Relaxed point defects in ZnN6 (P21/c)

Each is one defect in a periodic cell, named by the atoms that it adds and removes. Nearby atoms may have rearranged, and its site needn't be the most stable one. Unless it was free, the lattice is the bulk crystal's, which may come from another functional.

One N vacancy (N95Zn16, atomic moments summing to 0.7 μB), loosely relaxed in r2SCAN+rVV10:
111
Lattice="-6.1083 0 6.7497 -7.6254 0 -6.8129 0 -16.0526 0" pbc="T T T"
Zn -7.695 -14.681 -6.155
N -7.348 -3.764 -5.805
N -7.528 -0.589 -5.644
N -7.27 -4.714 -5.169
N -5.904 -12.825 -4.996
N -9.049 -8.666 -4.619
N -5.652 -8.6 -4.579
N -7.06 -1.031 -4.616
N -7.211 -5.728 -4.489
N -9.258 -11.888 -4.357
N -5.807 -11.885 -4.348
Zn -8.905 -6.705 -4.194
Zn -5.486 -6.624 -4.083
N -10.093 -1.502 -3.638
N -6.625 -1.449 -3.637
N -4.364 -14.566 -3.216
N -7.781 -14.461 -3.185
Zn -9.051 -9.36 -2.708
Zn -5.618 -9.362 -2.7
N -5.25 -4.178 -2.53
N -10.82 -14.942 -2.259
N -3.904 -10.254 -2.279
N -10.768 -10.245 -2.297
N -7.336 -10.242 -2.279
N -8.908 -7.383 -2.277
N -3.957 -15.014 -2.239
N -7.397 -14.946 -2.216
N -5.465 -7.397 -2.211
N -11.992 -3.267 -1.876
N -5.14 -3.253 -1.863
N -8.462 -3.413 -1.752
N -10.689 -11.251 -1.608
N -3.837 -11.29 -1.636
N -7.262 -11.248 -1.589
N -10.374 -15.447 -1.25
N -8.472 -6.87 -1.267
N -6.989 -15.456 -1.195
N -3.521 -15.485 -1.211
N -1.586 -6.966 -1.165
N -11.915 -6.921 -1.216
N -5.026 -6.903 -1.196
N -11.922 -2.255 -1.199
N -8.462 -2.345 -1.242
N -5.055 -2.261 -1.158
N -1.622 -2.25 -1.139
N -3.743 -12.259 -1.031
N -10.583 -12.188 -0.957
N -7.163 -12.186 -0.938
Zn -10.189 -1.379 -0.822
Zn -6.768 -1.37 -0.74
Zn -3.346 -1.398 -0.686
N -8.067 -6.388 -0.305
N -11.524 -6.452 -0.242
N -1.168 -6.517 -0.191
N -4.615 -6.428 -0.233
N -2.278 -9.665 0.231
N -12.577 -9.581 0.183
N -9.142 -9.518 0.162
N -5.699 -9.55 0.204
Zn -10.367 -14.72 0.643
Zn -6.951 -14.709 0.692
Zn -3.508 -14.698 0.651
N -10.014 -3.829 0.914
N -3.155 -3.803 0.944
N -6.586 -3.811 0.956
N -12.085 -13.833 1.066
N -8.667 -13.818 1.096
N -5.227 -13.825 1.097
N -1.794 -13.83 1.11
N -8.728 -9.077 1.14
N -10.15 -0.637 1.086
N -6.762 -0.626 1.148
N -1.867 -9.175 1.186
N -12.181 -9.103 1.152
N -5.286 -9.091 1.174
N -3.345 -0.607 1.172
N -9.921 -4.778 1.548
N -6.495 -4.768 1.579
N -3.056 -4.758 1.57
N -8.596 -12.803 1.77
N -5.155 -12.803 1.762
N -1.725 -12.824 1.801
N -9.741 -1.127 2.116
N -8.284 -8.613 2.167
N -4.842 -8.61 2.194
N -9.858 -5.799 2.218
N -6.425 -5.796 2.236
N -2.982 -5.777 2.239
N -6.326 -1.117 2.167
N -2.892 -1.065 2.198
N -8.497 -11.853 2.404
N -5.06 -11.848 2.389
Zn -8.146 -6.647 2.691
Zn -4.705 -6.637 2.704
N -9.356 -1.597 3.092
N -5.92 -1.589 3.133
N -7.047 -14.539 3.55
N -3.611 -14.464 3.595
Zn -8.285 -9.401 4.024
Zn -4.856 -9.375 4.068
N -7.915 -4.227 4.321
N -4.462 -4.213 4.296
N -6.626 -14.991 4.52
N -6.571 -10.26 4.49
N -8.139 -7.434 4.56
N -4.712 -7.41 4.571
N -7.809 -3.272 4.947
N -6.494 -11.29 5.142
N -6.176 -15.464 5.541
N -6.393 -12.251 5.758
Zn -6.012 -1.38 6.054

O in place of one N atom (N95OZn16, charge -1), loosely relaxed in r2SCAN+rVV10:
112
Lattice="-6.1083 0 6.7497 -7.6254 0 -6.8129 0 -16.0526 0" pbc="T T T"
Zn -7.734 -14.631 -6.203
N -7.245 -3.742 -5.688
N -7.571 -0.551 -5.66
N -7.177 -4.751 -5.144
N -8.696 -8.711 -4.955
N -5.988 -12.867 -4.851
N -5.593 -8.801 -4.642
N -7.127 -5.825 -4.566
N -7.133 -0.994 -4.621
N -9.346 -11.823 -4.483
Zn -5.358 -6.805 -4.468
Zn -8.928 -6.617 -4.324
N -5.939 -12.004 -4.1
N -10.139 -1.561 -3.591
N -6.725 -1.416 -3.633
N -4.391 -14.672 -3.177
N -7.872 -14.436 -3.17
O -10.031 -7.362 -3.016
Zn -9.303 -9.103 -2.901
Zn -5.741 -9.305 -2.696
N -5.2 -4.059 -2.727
N -5.323 -7.367 -2.456
N -8.594 -4.16 -2.541
N -10.852 -14.95 -2.264
N -10.835 -10.286 -2.332
N -7.569 -9.967 -2.307
N -3.976 -15.108 -2.195
N -7.453 -14.905 -2.208
N -4.066 -10.255 -2.221
N -5.144 -3.172 -2.004
N -8.525 -3.225 -1.885
N -10.709 -11.31 -1.688
N -7.512 -11.003 -1.656
N -11.947 -3.352 -1.714
N -4.006 -11.295 -1.589
N -4.974 -6.801 -1.444
N -5.091 -2.21 -1.251
N -3.534 -15.57 -1.167
N -10.428 -15.437 -1.239
N -7.004 -15.403 -1.198
N -11.903 -2.267 -1.152
N -8.477 -2.222 -1.185
N -1.57 -2.191 -1.247
N -10.577 -12.272 -1.074
N -7.92 -7.122 -1.091
N -1.606 -6.761 -1.097
N -3.9 -12.275 -1
N -7.412 -11.97 -1.045
N -12.041 -7.14 -0.958
Zn -10.194 -1.353 -0.764
Zn -6.774 -1.323 -0.784
Zn -3.341 -1.556 -0.562
N -4.653 -6.26 -0.48
N -7.945 -6.377 -0.267
N -1.17 -6.217 -0.182
N -2.32 -9.528 0.027
N -11.467 -6.723 -0.043
N -12.458 -9.98 0.21
N -5.762 -9.274 0.256
N -9.138 -9.678 0.44
Zn -10.422 -14.669 0.642
N -3.201 -3.6 0.58
Zn -7.004 -14.716 0.705
Zn -3.559 -14.722 0.658
N -1.701 -9.12 0.925
N -9.827 -3.895 0.891
N -5.276 -13.854 1.108
N -12.135 -13.799 1.107
N -8.706 -13.82 1.113
N -1.847 -13.835 1.086
N -12.091 -9.402 1.134
N -10.22 -0.597 1.104
N -6.768 -0.639 1.127
N -6.257 -3.969 1.17
N -3.355 -0.621 1.227
N -5.269 -8.967 1.252
N -3.085 -4.506 1.286
N -8.725 -9.19 1.398
N -9.726 -4.854 1.514
N -1.794 -12.793 1.726
N -5.218 -12.827 1.769
N -6.192 -4.949 1.767
N -8.657 -12.866 1.878
N -2.95 -5.452 2.009
N -9.764 -1.101 2.109
N -6.297 -1.116 2.137
N -9.663 -5.883 2.167
N -4.728 -8.644 2.284
N -2.922 -1.096 2.252
N -5.145 -11.869 2.393
N -8.287 -8.684 2.411
N -6.129 -5.998 2.392
N -8.59 -11.981 2.602
Zn -7.941 -6.724 2.776
Zn -4.17 -6.752 3.047
N -9.338 -1.579 3.063
N -5.855 -1.569 3.098
N -7.06 -14.593 3.52
N -3.626 -14.482 3.578
Zn -4.944 -9.41 4.128
N -7.813 -4.107 4.121
Zn -8.406 -9.306 4.433
N -6.615 -15.015 4.492
N -6.66 -10.312 4.527
N -4.375 -4.37 4.576
N -8.167 -7.315 4.679
N -7.729 -3.186 4.798
N -5.008 -7.512 4.878
N -6.574 -11.361 5.137
N -6.136 -15.452 5.515
N -6.478 -12.352 5.709
Zn -5.984 -1.358 6.047

O in place of one N atom (N95OZn16, charge +1), loosely relaxed in r2SCAN+rVV10:
112
Lattice="-6.1083 0 6.7497 -7.6254 0 -6.8129 0 -16.0526 0" pbc="T T T"
Zn -7.67 -14.706 -6.127
N -7.263 -3.741 -5.709
N -7.571 -0.591 -5.611
N -7.21 -4.748 -5.166
N -5.934 -12.799 -4.967
Zn -8.883 -6.784 -4.883
N -9.093 -8.742 -4.724
N -5.66 -8.632 -4.604
N -7.184 -5.831 -4.589
N -7.127 -1.055 -4.581
N -9.17 -11.819 -4.434
N -5.843 -11.841 -4.343
Zn -5.463 -6.664 -4.095
N -10.15 -1.535 -3.622
N -6.715 -1.505 -3.608
N -4.333 -14.477 -3.171
Zn -9.036 -10.061 -3.247
N -7.791 -14.404 -3.145
Zn -5.636 -9.39 -2.724
N -8.651 -4.162 -2.452
N -5.274 -4.166 -2.476
N -10.765 -10.342 -2.336
N -7.35 -10.283 -2.287
N -3.928 -10.274 -2.312
O -8.92 -7.37 -2.3
N -10.789 -14.899 -2.207
N -7.377 -14.887 -2.186
N -3.925 -14.949 -2.205
N -5.492 -7.422 -2.228
N -11.998 -3.237 -1.862
N -8.568 -3.206 -1.823
N -5.166 -3.223 -1.831
N -3.858 -11.287 -1.63
N -10.719 -11.26 -1.525
N -7.238 -11.24 -1.528
N -8.449 -6.885 -1.313
N -10.386 -15.406 -1.183
N -6.931 -15.389 -1.178
N -3.484 -15.44 -1.187
N -1.583 -7.091 -1.184
N -11.835 -6.949 -1.247
N -5.022 -6.934 -1.222
N -11.945 -2.228 -1.177
N -8.509 -2.185 -1.154
N -1.648 -2.286 -1.092
N -5.081 -2.215 -1.147
N -3.754 -12.222 -0.976
N -10.642 -12.106 -0.758
N -7.094 -12.11 -0.799
Zn -3.357 -1.36 -0.688
Zn -10.24 -1.334 -0.714
Zn -6.79 -1.313 -0.714
N -8.007 -6.424 -0.376
N -11.392 -6.484 -0.292
N -4.591 -6.467 -0.264
N -1.142 -6.681 -0.193
N -2.318 -9.737 0.112
N -12.558 -9.576 0.13
N -9.171 -9.476 0.123
N -5.729 -9.523 0.187
Zn -10.362 -14.68 0.715
Zn -6.935 -14.67 0.724
Zn -3.532 -14.705 0.688
N -9.989 -3.829 0.937
N -6.575 -3.849 0.939
N -12.102 -13.822 1.122
N -8.653 -13.772 1.127
N -5.21 -13.798 1.134
N -1.789 -13.8 1.136
N -1.908 -9.25 1.061
N -12.172 -9.117 1.112
N -8.745 -9.044 1.098
N -3.231 -3.762 1.052
N -5.287 -9.092 1.157
N -10.223 -0.594 1.172
N -6.784 -0.583 1.176
N -3.334 -0.583 1.186
N -9.9 -4.781 1.566
N -6.482 -4.797 1.575
N -3.087 -4.756 1.602
N -5.124 -12.774 1.79
N -1.686 -12.786 1.77
N -8.576 -12.747 1.78
N -8.282 -8.59 2.126
N -4.809 -8.635 2.174
N -9.839 -5.811 2.227
N -6.409 -5.822 2.242
N -2.959 -5.821 2.197
N -9.784 -1.093 2.187
N -6.366 -1.087 2.196
N -2.916 -1.066 2.217
N -8.468 -11.783 2.393
N -5.016 -11.815 2.41
Zn -4.681 -6.666 2.698
Zn -8.13 -6.649 2.69
N -9.376 -1.569 3.15
N -5.977 -1.568 3.166
N -7.003 -14.46 3.585
N -3.539 -14.414 3.632
Zn -8.299 -9.547 3.865
Zn -4.823 -9.401 4.05
N -4.452 -4.181 4.304
N -7.923 -4.292 4.41
N -6.563 -10.259 4.466
N -8.126 -7.507 4.537
N -6.619 -14.946 4.553
N -4.684 -7.435 4.563
N -7.828 -3.319 5.012
N -6.499 -11.267 5.155
N -6.208 -15.452 5.575
N -6.412 -12.199 5.815
Zn -6.049 -1.368 6.077

O in place of one N atom (N95OZn16, atomic moments summing to 0.8 μB), loosely relaxed in r2SCAN+rVV10:
112
Lattice="-6.1083 0 6.7497 -7.6254 0 -6.8129 0 -16.0526 0" pbc="T T T"
Zn -7.728 -14.641 -6.172
N -7.231 -3.753 -5.704
N -7.566 -0.553 -5.655
N -7.174 -4.751 -5.145
N -5.975 -12.848 -4.864
N -8.663 -8.726 -4.808
N -5.551 -8.75 -4.62
N -7.122 -0.998 -4.618
N -7.134 -5.818 -4.545
N -9.299 -11.815 -4.444
Zn -8.918 -6.619 -4.378
Zn -5.381 -6.758 -4.326
N -5.9 -11.973 -4.128
N -10.141 -1.577 -3.66
N -6.709 -1.423 -3.634
N -4.385 -14.559 -3.179
N -7.86 -14.426 -3.153
O -9.944 -7.645 -3.132
Zn -9.177 -9.378 -2.806
Zn -5.668 -9.353 -2.689
N -5.206 -4.062 -2.674
N -8.629 -4.171 -2.519
N -5.35 -7.391 -2.373
N -10.851 -14.961 -2.26
N -10.834 -10.357 -2.306
N -7.447 -10.112 -2.256
N -3.966 -15.003 -2.204
N -7.44 -14.904 -2.195
N -3.969 -10.241 -2.217
N -5.133 -3.167 -1.962
N -8.544 -3.228 -1.873
N -11.966 -3.323 -1.73
N -10.739 -11.367 -1.634
N -3.903 -11.28 -1.58
N -7.372 -11.12 -1.564
N -4.984 -6.845 -1.357
N -3.516 -15.472 -1.182
N -10.426 -15.44 -1.232
N -6.992 -15.406 -1.187
N -11.912 -2.243 -1.164
N -8.48 -2.22 -1.185
N -5.076 -2.201 -1.216
N -1.595 -2.212 -1.183
N -11.978 -7.07 -1.067
N -7.967 -7.107 -1.108
N -1.61 -6.93 -1.12
N -10.618 -12.312 -0.995
N -3.811 -12.253 -0.98
N -7.256 -12.057 -0.915
Zn -10.197 -1.347 -0.758
Zn -6.775 -1.324 -0.756
Zn -3.345 -1.409 -0.687
N -4.657 -6.321 -0.386
N -7.898 -6.376 -0.273
N -11.496 -6.658 -0.104
N -1.205 -6.464 -0.148
N -12.502 -9.86 0.224
N -9.18 -9.573 0.237
N -2.366 -9.581 0.241
N -5.775 -9.366 0.223
Zn -10.421 -14.656 0.643
Zn -6.989 -14.702 0.711
Zn -3.546 -14.695 0.688
N -3.223 -3.708 0.679
N -9.905 -3.875 0.865
N -12.139 -13.792 1.113
N -8.7 -13.798 1.106
N -5.266 -13.818 1.11
N -1.83 -13.814 1.11
N -1.739 -9.153 1.111
N -6.403 -3.879 1.082
N -10.206 -0.583 1.116
N -6.77 -0.619 1.144
N -12.091 -9.316 1.15
N -8.749 -9.117 1.201
N -5.301 -9.003 1.208
N -3.352 -0.604 1.17
N -3.107 -4.612 1.377
N -9.8 -4.822 1.502
N -6.32 -4.851 1.685
N -8.643 -12.82 1.834
N -5.216 -12.794 1.772
N -1.763 -12.781 1.758
N -2.973 -5.571 2.107
N -9.757 -1.074 2.129
N -8.286 -8.633 2.212
N -4.787 -8.624 2.236
N -9.728 -5.843 2.17
N -6.313 -1.104 2.157
N -2.919 -1.097 2.188
N -6.248 -5.9 2.312
N -5.154 -11.834 2.396
N -8.566 -11.908 2.525
Zn -8.008 -6.661 2.747
Zn -4.428 -6.695 2.881
N -5.886 -1.567 3.118
N -9.336 -1.539 3.092
N -7.063 -14.557 3.538
N -3.625 -14.495 3.58
Zn -8.352 -9.388 4.089
Zn -4.889 -9.422 4.084
N -7.854 -4.159 4.228
N -6.632 -14.991 4.511
N -6.633 -10.248 4.548
N -8.143 -7.414 4.609
N -4.409 -4.34 4.557
N -4.869 -7.471 4.73
N -7.765 -3.218 4.879
N -6.566 -11.317 5.133
N -6.17 -15.441 5.537
N -6.472 -12.315 5.689
Zn -5.997 -1.347 6.043

O in place of one N atom (N95OZn16, charge +1), loosely relaxed in HSE06:
112
Lattice="-6.1083 0 6.7497 -7.6254 0 -6.8129 0 -16.0526 0" pbc="T T T"
Zn -7.676 -14.652 -6.149
N -7.339 -3.83 -5.873
N -7.502 -0.606 -5.61
N -7.257 -4.766 -5.234
N -5.921 -12.797 -4.97
N -9.034 -8.719 -4.664
N -5.618 -8.625 -4.613
N -7.136 -1.084 -4.572
N -7.199 -5.762 -4.543
N -9.253 -11.912 -4.346
N -5.839 -11.861 -4.335
Zn -8.899 -6.765 -4.278
Zn -5.467 -6.66 -4.141
N -10.106 -1.552 -3.621
N -6.792 -1.536 -3.58
N -7.801 -14.453 -3.173
N -4.364 -14.537 -3.141
Zn -9.035 -9.418 -2.756
Zn -5.604 -9.393 -2.729
O -8.65 -4.165 -2.516
N -5.311 -4.182 -2.495
N -10.755 -10.276 -2.3
N -7.319 -10.269 -2.279
N -3.897 -10.277 -2.277
N -8.897 -7.421 -2.327
N -5.442 -7.409 -2.254
N -3.972 -15.009 -2.181
N -10.805 -14.933 -2.226
N -7.413 -14.917 -2.211
N -12.001 -3.26 -1.879
N -5.172 -3.258 -1.853
N -8.559 -3.219 -1.849
N -10.687 -11.277 -1.618
N -7.248 -11.272 -1.603
N -3.834 -11.291 -1.615
N -11.91 -6.918 -1.265
N -8.465 -6.909 -1.327
N -3.555 -15.506 -1.164
N -10.35 -15.41 -1.212
N -7.006 -15.395 -1.179
N -1.599 -6.958 -1.186
N -5.015 -6.921 -1.24
N -11.969 -2.266 -1.182
N -8.487 -2.291 -1.199
N -5.047 -2.267 -1.163
N -1.639 -2.29 -1.138
N -10.594 -12.213 -0.981
N -7.151 -12.21 -0.969
N -3.741 -12.238 -0.993
Zn -3.319 -1.419 -0.658
Zn -6.547 -1.171 -0.69
Zn -10.449 -1.246 -0.638
N -8.067 -6.415 -0.378
N -4.617 -6.458 -0.277
N -11.51 -6.445 -0.308
N -1.2 -6.515 -0.214
N -2.258 -9.718 0.205
N -12.546 -9.603 0.17
N -9.116 -9.562 0.189
N -5.685 -9.601 0.213
Zn -3.497 -14.677 0.678
Zn -10.336 -14.597 0.661
Zn -6.944 -14.607 0.704
N -9.942 -3.849 0.796
N -6.624 -3.849 0.846
N -3.158 -3.844 0.918
N -12.083 -13.805 1.101
N -5.203 -13.807 1.141
N -1.78 -13.843 1.136
N -8.646 -13.74 1.148
N -1.849 -9.229 1.148
N -12.149 -9.125 1.125
N -8.717 -9.093 1.147
N -5.277 -9.13 1.167
N -10.146 -0.56 1.166
N -6.784 -0.573 1.174
N -3.339 -0.633 1.214
N -9.89 -4.766 1.469
N -6.511 -4.776 1.496
N -3.054 -4.783 1.551
N -5.121 -12.797 1.814
N -1.716 -12.841 1.822
N -8.572 -12.733 1.824
N -8.29 -8.605 2.164
N -4.838 -8.636 2.176
N -6.425 -5.764 2.19
N -2.977 -5.78 2.236
N -9.855 -5.743 2.18
N -9.739 -1.094 2.168
N -6.34 -1.089 2.173
N -2.895 -1.105 2.226
N -5.019 -11.86 2.444
N -8.47 -11.797 2.457
Zn -4.712 -6.67 2.645
Zn -8.142 -6.649 2.669
N -9.354 -1.585 3.12
N -5.937 -1.571 3.121
N -7.028 -14.522 3.614
N -3.591 -14.475 3.632
Zn -8.278 -9.416 4.024
Zn -4.843 -9.399 4.058
N -7.922 -4.22 4.285
N -4.443 -4.186 4.284
N -6.561 -10.279 4.49
N -8.132 -7.426 4.54
N -4.717 -7.412 4.538
N -6.617 -14.992 4.566
N -7.822 -3.29 4.927
N -6.493 -11.288 5.159
N -6.173 -15.484 5.575
N -6.4 -12.231 5.787
Zn -6.075 -1.402 6.081

O in place of one N atom (N95OZn16, charge -1), relaxed in HSE06:
112
Lattice="-6.1083 0 6.7497 -7.6254 0 -6.8129 0 -16.0526 0" pbc="T T T"
Zn -7.686 -14.673 -6.194
N -7.302 -3.752 -5.853
N -7.532 -0.585 -5.685
N -5.872 -12.846 -5.078
N -7.261 -4.604 -5.103
N -9.025 -8.668 -4.763
N -7.021 -1.044 -4.692
N -5.699 -8.556 -4.571
N -9.279 -11.873 -4.408
N -5.808 -11.912 -4.433
N -7.253 -5.521 -4.304
Zn -5.589 -6.582 -4.038
N -10.016 -1.553 -3.779
N -6.55 -1.481 -3.752
Zn -8.998 -5.687 -3.283
N -7.772 -14.487 -3.242
N -4.382 -14.535 -3.232
Zn -9.026 -9.25 -2.902
Zn -5.597 -9.359 -2.724
N -5.108 -4.248 -2.445
N -10.813 -15.058 -2.339
N -7.361 -14.958 -2.287
N -3.96 -14.974 -2.269
N -3.923 -10.283 -2.251
N -10.69 -10.178 -2.3
N -7.356 -10.173 -2.301
N -5.472 -7.402 -2.175
N -8.889 -7.347 -2.157
O -9.318 -4.108 -2.174
N -8.219 -3.456 -1.836
N -5.069 -3.285 -1.844
N -10.603 -11.232 -1.705
N -3.873 -11.308 -1.608
N -7.309 -11.196 -1.649
N -10.373 -15.575 -1.345
N -6.919 -15.458 -1.285
N -3.506 -15.441 -1.256
N -8.41 -2.365 -1.272
N -11.968 -2.294 -1.276
N -11.959 -6.902 -1.191
N -5.027 -6.932 -1.161
N -5.042 -2.258 -1.201
N -1.629 -2.234 -1.197
N -10.513 -12.218 -1.147
N -8.43 -7.111 -1.061
N -1.579 -6.696 -1.148
N -3.77 -12.269 -1.008
N -7.226 -12.151 -1.04
Zn -10.152 -1.594 -0.901
Zn -6.798 -1.418 -0.797
Zn -3.353 -1.361 -0.76
N -4.608 -6.486 -0.199
N -11.631 -6.411 -0.215
N -1.163 -6.137 -0.249
N -2.272 -9.49 0.045
N -7.987 -6.861 -0.043
N -12.523 -9.565 0.19
N -5.712 -9.597 0.263
Zn -10.355 -14.796 0.514
N -9.157 -9.765 0.49
Zn -6.93 -14.714 0.596
Zn -3.503 -14.685 0.627
N -3.185 -3.885 0.834
N -8.668 -13.877 1.027
N -12.044 -13.845 0.986
N -1.842 -9.103 1.048
N -9.96 -3.864 0.976
N -6.556 -3.9 0.96
N -10.186 -0.707 1.003
N -5.228 -13.813 1.073
N -1.783 -13.806 1.076
N -6.73 -0.621 1.08
N -3.335 -0.602 1.109
N -12.179 -9.073 1.158
N -5.28 -9.13 1.209
N -8.75 -9.262 1.432
N -9.916 -4.832 1.569
N -6.486 -4.845 1.588
N -3.081 -4.757 1.556
N -8.625 -12.924 1.781
N -5.159 -12.829 1.779
N -1.727 -12.807 1.763
N -9.743 -1.122 2.043
N -6.301 -1.1 2.097
N -2.846 -1.089 2.099
N -4.812 -8.64 2.205
N -9.898 -5.871 2.198
N -6.431 -5.856 2.259
N -2.973 -5.705 2.309
N -5.065 -11.909 2.439
N -8.312 -8.727 2.417
N -8.556 -12.039 2.489
Zn -8.172 -6.732 2.701
Zn -4.669 -6.665 2.694
N -9.329 -1.515 3.032
N -5.899 -1.556 3.062
N -3.603 -14.571 3.529
N -7.042 -14.531 3.525
Zn -4.826 -9.378 4.088
N -7.942 -4.09 4.127
N -4.642 -4.269 4.305
N -6.627 -14.98 4.487
N -6.526 -10.28 4.54
Zn -8.275 -9.282 4.478
N -4.683 -7.411 4.589
N -8.136 -7.288 4.648
N -7.826 -3.196 4.817
N -4.489 -3.315 4.902
N -6.436 -11.296 5.193
N -6.185 -15.454 5.501
N -6.342 -12.254 5.8
Zn -6.014 -1.372 6.018

O in place of one N atom (N95OZn16, atomic moments summing to 0.8 μB), loosely relaxed in HSE06:
112
Lattice="-6.1083 0 6.7497 -7.6254 0 -6.8129 0 -16.0526 0" pbc="T T T"
Zn -7.679 -14.683 -6.151
N -7.362 -3.8 -5.824
N -7.546 -0.604 -5.651
N -7.274 -4.734 -5.184
N -5.881 -12.834 -5.005
N -9.033 -8.63 -4.612
N -5.617 -8.617 -4.597
N -7.073 -1.069 -4.645
N -7.208 -5.735 -4.499
N -9.226 -11.881 -4.351
N -5.792 -11.897 -4.369
Zn -8.919 -6.656 -4.117
Zn -5.49 -6.639 -4.101
N -10.082 -1.526 -3.669
N -6.634 -1.505 -3.688
N -7.769 -14.485 -3.188
N -4.352 -14.542 -3.189
Zn -9.023 -9.386 -2.727
Zn -5.588 -9.381 -2.718
N -5.268 -4.167 -2.498
N -10.802 -14.977 -2.264
N -10.742 -10.273 -2.299
N -7.306 -10.267 -2.287
N -3.879 -10.27 -2.27
O -9.109 -4.147 -2.333
N -7.366 -14.95 -2.229
N -3.941 -14.987 -2.224
N -8.905 -7.411 -2.237
N -5.458 -7.408 -2.224
N -12.067 -3.292 -1.901
N -8.361 -3.336 -1.823
N -5.16 -3.24 -1.849
N -10.674 -11.284 -1.631
N -7.24 -11.265 -1.6
N -3.812 -11.285 -1.608
N -10.371 -15.492 -1.263
N -3.5 -15.459 -1.206
N -6.933 -15.44 -1.216
N -11.916 -6.926 -1.23
N -8.466 -6.906 -1.236
N -5.029 -6.907 -1.217
N -1.593 -6.934 -1.188
N -11.964 -2.294 -1.216
N -8.467 -2.293 -1.213
N -1.652 -2.26 -1.15
N -5.077 -2.249 -1.156
N -10.579 -12.227 -1.005
N -7.149 -12.196 -0.956
N -3.717 -12.232 -0.988
Zn -10.238 -1.431 -0.8
Zn -6.785 -1.353 -0.707
Zn -3.364 -1.378 -0.689
N -11.53 -6.451 -0.269
N -8.057 -6.427 -0.286
N -4.629 -6.428 -0.263
N -1.186 -6.468 -0.231
N -12.549 -9.6 0.191
N -9.112 -9.577 0.197
N -5.673 -9.57 0.212
N -2.241 -9.608 0.24
Zn -10.349 -14.737 0.621
Zn -6.915 -14.665 0.657
Zn -3.483 -14.679 0.665
N -9.991 -3.844 0.875
N -3.16 -3.82 0.947
N -6.586 -3.798 0.971
N -12.061 -13.837 1.065
N -8.653 -13.819 1.084
N -5.199 -13.789 1.108
N -1.768 -13.802 1.121
N -12.152 -9.121 1.145
N -10.183 -0.661 1.087
N -8.71 -9.113 1.156
N -5.271 -9.106 1.172
N -1.84 -9.131 1.194
N -6.768 -0.587 1.163
N -3.348 -0.602 1.182
N -9.918 -4.778 1.517
N -6.499 -4.755 1.577
N -3.066 -4.763 1.573
N -8.604 -12.812 1.757
N -5.129 -12.785 1.785
N -1.696 -12.809 1.814
N -9.762 -1.142 2.109
N -8.278 -8.625 2.169
N -4.839 -8.619 2.185
N -9.869 -5.78 2.201
N -6.437 -5.782 2.221
N -3 -5.774 2.24
N -6.337 -1.076 2.176
N -2.886 -1.076 2.189
N -8.527 -11.869 2.387
N -5.037 -11.846 2.419
Zn -8.157 -6.651 2.674
Zn -4.721 -6.643 2.697
N -9.372 -1.598 3.078
N -5.936 -1.542 3.136
N -7.021 -14.465 3.579
N -3.58 -14.485 3.603
Zn -8.265 -9.396 4.043
Zn -4.829 -9.396 4.057
N -7.946 -4.212 4.306
N -4.57 -4.22 4.272
N -6.617 -14.946 4.53
N -6.552 -10.276 4.492
N -8.138 -7.423 4.551
N -4.704 -7.424 4.567
N -7.842 -3.269 4.931
N -6.481 -11.281 5.17
N -6.183 -15.449 5.536
N -6.38 -12.217 5.804
Zn -6.041 -1.372 6.035
